Relaxed surfaces of UTh2Gd2O10 (Immm)

Miller indices refer to the conventional cell with roughly a = 3.9 Å, b = 19.4 Å, c = 5.5 Å. A slab's termination, or an adsorbate's site, needn't be the most stable one. Unless it was free, the lattice is the bulk crystal's, which may come from another functional.

A (101) slab with H added as an adsorbate (8 Gd, 1 H, 40 O, 8 Th and 4 U atoms, net moment 1 μB), relaxed in r2SCAN with the first 20 atoms held:
61
Lattice="6.7176 0 0 -3.3588 9.585 0 0 0 26.8674" pbc="T T F"
O 0.235 0.004 6.638
O 3.175 1.607 6.64
O -0.183 7.987 6.634
O 0.051 3.824 6.679
O 3.407 5.769 6.687
Th 2.229 3.844 7.413
Th -1.128 5.746 7.416
U 2.195 0.003 7.499
Gd 5.672 1.863 7.496
Gd 2.315 7.728 7.497
O 4.493 3.74 8.189
O 1.128 5.85 8.194
O 1.161 1.766 8.28
O -2.192 7.826 8.277
O 4.418 0.001 8.361
O 2.247 3.831 9.739
O -1.117 5.76 9.744
O 2.373 0.004 9.811
O 5.573 1.736 9.846
O 2.22 7.852 9.843
U 4.494 0.002 10.601
Gd 1.142 1.864 10.619
Th 4.499 3.815 10.581
Th 1.141 5.777 10.586
Gd -2.215 7.724 10.618
O 3.442 1.779 11.347
O 0.036 3.811 11.395
O 3.394 5.781 11.41
O 0.071 7.808 11.362
O 3.265 9.584 11.447
O 1.205 9.582 12.866
O 1.119 1.758 13.028
O 4.513 3.809 13.005
O 1.143 5.777 13.002
O -2.261 7.834 13.061
Gd 3.405 1.877 13.731
Th 0.045 3.802 13.773
Th 3.391 5.779 13.791
Gd 0.037 7.713 13.754
U -3.327 9.58 13.762
O 5.693 1.698 14.589
O 2.287 3.855 14.643
O 2.252 7.844 14.621
O 2.246 0.031 14.659
O -1.06 5.73 14.66
O 3.402 1.85 16.098
O 0.061 3.702 16.215
O 3.418 5.843 16.221
O -0.146 7.809 16.213
O -3.128 9.511 16.221
U 2.341 0.074 16.822
Gd 5.582 1.846 16.885
Gd 2.166 7.684 16.906
Th 2.326 3.848 16.957
Th -1.059 5.65 16.976
O 4.259 0.021 17.722
O 4.506 3.791 17.749
O 1.12 5.755 17.725
O 1.452 1.62 17.799
O -2.193 7.746 18.118
H -2.186 7.847 19.076

A (101) slab with H added as an adsorbate (8 Gd, 1 H, 40 O, 8 Th and 4 U atoms, net moment 1 μB), relaxed in r2SCAN with the first 20 atoms held:
61
Lattice="6.7176 0 0 -3.3588 9.585 0 0 0 26.8674" pbc="T T F"
O 0.235 0.004 6.638
O 3.175 1.607 6.64
O -0.183 7.987 6.634
O 0.051 3.824 6.679
O 3.407 5.769 6.687
Th 2.229 3.844 7.413
Th -1.128 5.746 7.416
U 2.195 0.003 7.499
Gd 5.672 1.863 7.496
Gd 2.315 7.728 7.497
O 4.493 3.74 8.189
O 1.128 5.85 8.194
O 1.161 1.766 8.28
O -2.192 7.826 8.277
O 4.418 0.001 8.361
O 2.247 3.831 9.739
O -1.117 5.76 9.744
O 2.373 0.004 9.811
O 5.573 1.736 9.846
O 2.22 7.852 9.843
U 4.486 0.002 10.597
Gd 1.151 1.881 10.612
Th 4.504 3.809 10.593
Th 1.147 5.781 10.595
Gd -2.207 7.709 10.612
O 3.451 1.783 11.346
O 0.095 7.809 11.341
O 6.598 0.001 11.43
O 0.036 3.833 11.419
O 3.39 5.756 11.424
O 4.513 0.001 12.911
O 1.159 1.778 12.986
O 4.515 3.772 13.049
O -2.194 7.81 12.983
O 1.152 5.819 13.054
U 0.049 0.002 13.686
Gd 3.387 1.875 13.768
Th 0.055 3.806 13.813
Th 3.414 5.783 13.815
Gd 0.026 7.715 13.77
O 5.766 1.677 14.653
O 2.288 3.834 14.675
O -1.075 5.754 14.68
O 2.416 7.913 14.653
O 1.926 0 14.843
O 3.431 1.764 16.114
O 0.079 7.823 16.114
O 0.043 3.742 16.239
O 3.397 5.843 16.242
O 0.007 0.004 16.863
Gd 5.493 1.991 16.931
Gd 2.14 7.596 16.933
U 2.461 0 17.034
Th 2.295 3.822 17.017
Th -1.062 5.764 17.019
H 0.067 0.006 17.831
O 4.47 3.86 17.779
O 1.111 5.726 17.785
O 4.28 0.001 17.917
O 1.619 1.668 17.941
O -1.745 7.915 17.935

A (101) slab with H added as an adsorbate (8 Gd, 1 H, 40 O, 8 Th and 4 U atoms, net moment 1 μB), relaxed in r2SCAN with the first 20 atoms held:
61
Lattice="6.7176 0 0 -3.3588 9.585 0 0 0 26.8674" pbc="T T F"
O 0.235 0.004 6.638
O 3.175 1.607 6.64
O -0.183 7.987 6.634
O 0.051 3.824 6.679
O 3.407 5.769 6.687
Th 2.229 3.844 7.413
Th -1.128 5.746 7.416
U 2.195 0.003 7.499
Gd 5.672 1.863 7.496
Gd 2.315 7.728 7.497
O 4.493 3.74 8.189
O 1.128 5.85 8.194
O 1.161 1.766 8.28
O -2.192 7.826 8.277
O 4.418 0.001 8.361
O 2.247 3.831 9.739
O -1.117 5.76 9.744
O 2.373 0.004 9.811
O 5.573 1.736 9.846
O 2.22 7.852 9.843
U 4.498 0.002 10.605
Gd 1.147 1.864 10.617
Th 4.498 3.811 10.582
Th 1.136 5.778 10.581
Gd -2.213 7.728 10.621
O 3.439 1.786 11.349
O 6.628 0.002 11.444
O 0.04 3.808 11.409
O 3.377 5.782 11.41
O 0.086 7.807 11.351
O 4.567 0.006 12.867
O 1.126 1.747 13.041
O 4.508 3.821 12.994
O 1.125 5.778 13.026
O -2.231 7.831 13.033
Gd 3.421 1.865 13.74
U 0.056 0.009 13.754
Th 0.032 3.814 13.784
Th 3.372 5.778 13.772
Gd 0.046 7.725 13.759
O 5.687 1.779 14.581
O 2.292 3.809 14.635
O 2.327 7.869 14.567
O -1.136 5.747 14.676
O -1.095 9.566 14.683
O 0.178 0.027 16.128
O 3.408 1.803 16.122
O 3.3 5.822 16.248
O 0.053 7.712 16.166
O 0.097 3.84 16.258
Gd 5.624 1.878 16.884
Th 2.349 3.726 16.938
Th -1.16 5.77 16.95
Gd 2.308 7.835 16.862
U -1.005 9.565 16.861
O 4.326 0.007 17.729
O 4.5 3.832 17.722
O -2.021 7.9 17.745
O 1.416 1.634 17.771
O 1.145 5.798 18.129
H 1.157 5.896 19.087

A (101) slab with H added as an adsorbate (8 Gd, 1 H, 40 O, 8 Th and 4 U atoms, net moment 1 μB), relaxed in r2SCAN with the first 20 atoms held:
61
Lattice="6.7176 0 0 -3.3588 9.585 0 0 0 26.8674" pbc="T T F"
O 0.235 0.004 6.638
O 3.175 1.607 6.64
O -0.183 7.987 6.634
O 0.051 3.824 6.679
O 3.407 5.769 6.687
Th 2.229 3.844 7.413
Th -1.128 5.746 7.416
U 2.195 0.003 7.499
Gd 5.672 1.863 7.496
Gd 2.315 7.728 7.497
O 4.493 3.74 8.189
O 1.128 5.85 8.194
O 1.161 1.766 8.28
O -2.192 7.826 8.277
O 4.418 0.001 8.361
O 2.247 3.831 9.739
O -1.117 5.76 9.744
O 2.373 0.004 9.811
O 5.573 1.736 9.846
O 2.22 7.852 9.843
U 4.494 0.002 10.601
Gd 1.146 1.867 10.618
Th 4.496 3.813 10.582
Th 1.134 5.776 10.58
Gd -2.214 7.725 10.621
O 3.441 1.765 11.342
O 0.086 7.827 11.345
O 0.035 3.809 11.393
O 3.374 5.78 11.394
O 6.647 0.003 11.47
O 4.598 0.006 12.881
O 1.103 1.751 13.024
O 4.497 3.811 12.978
O 1.111 5.785 13.006
O -2.257 7.827 13.017
Gd 3.406 1.865 13.738
U 0.069 0.008 13.769
Th 0.021 3.821 13.78
Th 3.36 5.77 13.768
Gd 0.034 7.723 13.759
O 5.7 1.77 14.541
O 2.336 7.868 14.527
O 2.276 3.8 14.605
O -1.153 5.757 14.644
O -1.173 9.57 14.583
O 0.117 0.021 16.036
O 3.417 1.802 16.084
O 0.06 7.711 16.124
O 0.08 3.852 16.221
O 3.286 5.811 16.214
Gd 5.615 1.873 16.884
Th 2.334 3.712 16.925
Th -1.18 5.78 16.931
Gd 2.291 7.833 16.861
U -1.003 9.565 16.87
O 4.361 0.008 17.742
O 1.362 1.668 17.727
O 4.485 3.833 17.712
O -2.059 7.875 17.717
O 1.142 5.803 18.1
H 1.161 5.888 19.06

A (101) slab with H added as an adsorbate (8 Gd, 1 H, 40 O, 8 Th and 4 U atoms, net moment 1 μB), relaxed in r2SCAN with the first 20 atoms held:
61
Lattice="6.7176 0 0 -3.3588 9.585 0 0 0 26.8674" pbc="T T F"
O 0.235 0.004 6.638
O 3.175 1.607 6.64
O -0.183 7.987 6.634
O 0.051 3.824 6.679
O 3.407 5.769 6.687
Th 2.229 3.844 7.413
Th -1.128 5.746 7.416
U 2.195 0.003 7.499
Gd 5.672 1.863 7.496
Gd 2.315 7.728 7.497
O 4.493 3.74 8.189
O 1.128 5.85 8.194
O 1.161 1.766 8.28
O -2.192 7.826 8.277
O 4.418 0.001 8.361
O 2.247 3.831 9.739
O -1.117 5.76 9.744
O 2.373 0.004 9.811
O 5.573 1.736 9.846
O 2.22 7.852 9.843
U 4.491 0.002 10.599
Gd 1.144 1.87 10.623
Th 4.498 3.815 10.584
Th 1.141 5.775 10.586
Gd -2.215 7.719 10.623
O 3.445 1.758 11.363
O 0.033 3.812 11.38
O 3.387 5.776 11.385
O 0.09 7.834 11.358
O 6.63 0.002 11.472
O 4.597 0.002 12.91
O 1.09 1.768 13.017
O 4.505 3.818 12.987
O 1.141 5.773 12.992
O -2.265 7.818 13.012
U 0.027 0.002 13.763
Gd 3.394 1.863 13.768
Th 0.036 3.817 13.77
Th 3.396 5.772 13.773
Gd 0.036 7.726 13.77
O 5.667 1.78 14.532
O 2.313 7.811 14.531
O 2.11 -0.001 14.565
O 2.305 3.797 14.649
O -1.058 5.793 14.654
O 0.033 0.003 16.017
O 3.392 1.669 16.175
O 0.05 3.774 16.17
O 3.405 5.813 16.176
O 0.041 7.92 16.176
U 2.193 0.002 16.858
Gd 5.645 1.916 16.863
Gd 2.287 7.672 16.865
Th 2.312 3.832 16.958
Th -1.046 5.754 16.96
O 1.247 1.66 17.73
O 4.498 3.829 17.702
O 1.137 5.756 17.708
O -2.109 7.926 17.725
O 4.536 0.002 18.083
H 4.542 0.007 19.045

A (101) slab (8 Gd, 40 O, 8 Th and 4 U atoms), relaxed in r2SCAN with the first 20 atoms held:
60
Lattice="6.7176 0 0 -3.3588 9.585 0 0 0 26.8674" pbc="T T F"
O 0.235 0.004 6.638
O 3.175 1.607 6.64
O -0.183 7.987 6.634
O 0.051 3.824 6.679
O 3.407 5.769 6.687
Th 2.229 3.844 7.413
Th -1.128 5.746 7.416
U 2.195 0.003 7.499
Gd 5.672 1.863 7.496
Gd 2.315 7.728 7.497
O 4.493 3.74 8.189
O 1.128 5.85 8.194
O 1.161 1.766 8.28
O -2.192 7.826 8.277
O 4.418 0.001 8.361
O 2.247 3.831 9.739
O -1.117 5.76 9.744
O 2.373 0.004 9.811
O 5.573 1.736 9.846
O 2.22 7.852 9.843
U 4.485 0.003 10.597
Gd 1.141 1.872 10.621
Th 4.499 3.818 10.585
Th 1.141 5.772 10.587
Gd -2.218 7.718 10.621
O 3.437 1.76 11.346
O 0.083 7.832 11.342
O 0.034 3.808 11.382
O 3.388 5.78 11.387
O 6.648 0.002 11.488
O 4.598 0.003 12.88
O 1.086 1.759 13.026
O 4.498 3.81 12.982
O 1.134 5.781 12.987
O -2.268 7.828 13.021
Gd 3.386 1.872 13.747
Gd 0.028 7.718 13.747
U 0.042 0.002 13.77
Th 0.027 3.817 13.782
Th 3.387 5.772 13.784
O 5.666 1.738 14.525
O 2.313 7.853 14.522
O 2.154 0 14.555
O 2.286 3.83 14.625
O -1.079 5.759 14.631
O 0.108 0.004 16.005
O 3.36 1.763 16.092
O 0.007 7.823 16.089
O 0.04 3.739 16.175
O 3.393 5.849 16.181
U 2.333 0.001 16.868
Gd 5.573 1.86 16.871
Gd 2.216 7.728 16.872
Th 2.298 3.843 16.952
Th -1.059 5.745 16.955
O 4.293 0 17.729
O 1.35 1.6 17.733
O 4.479 3.82 17.681
O 1.118 5.765 17.69
O -2.008 7.984 17.727
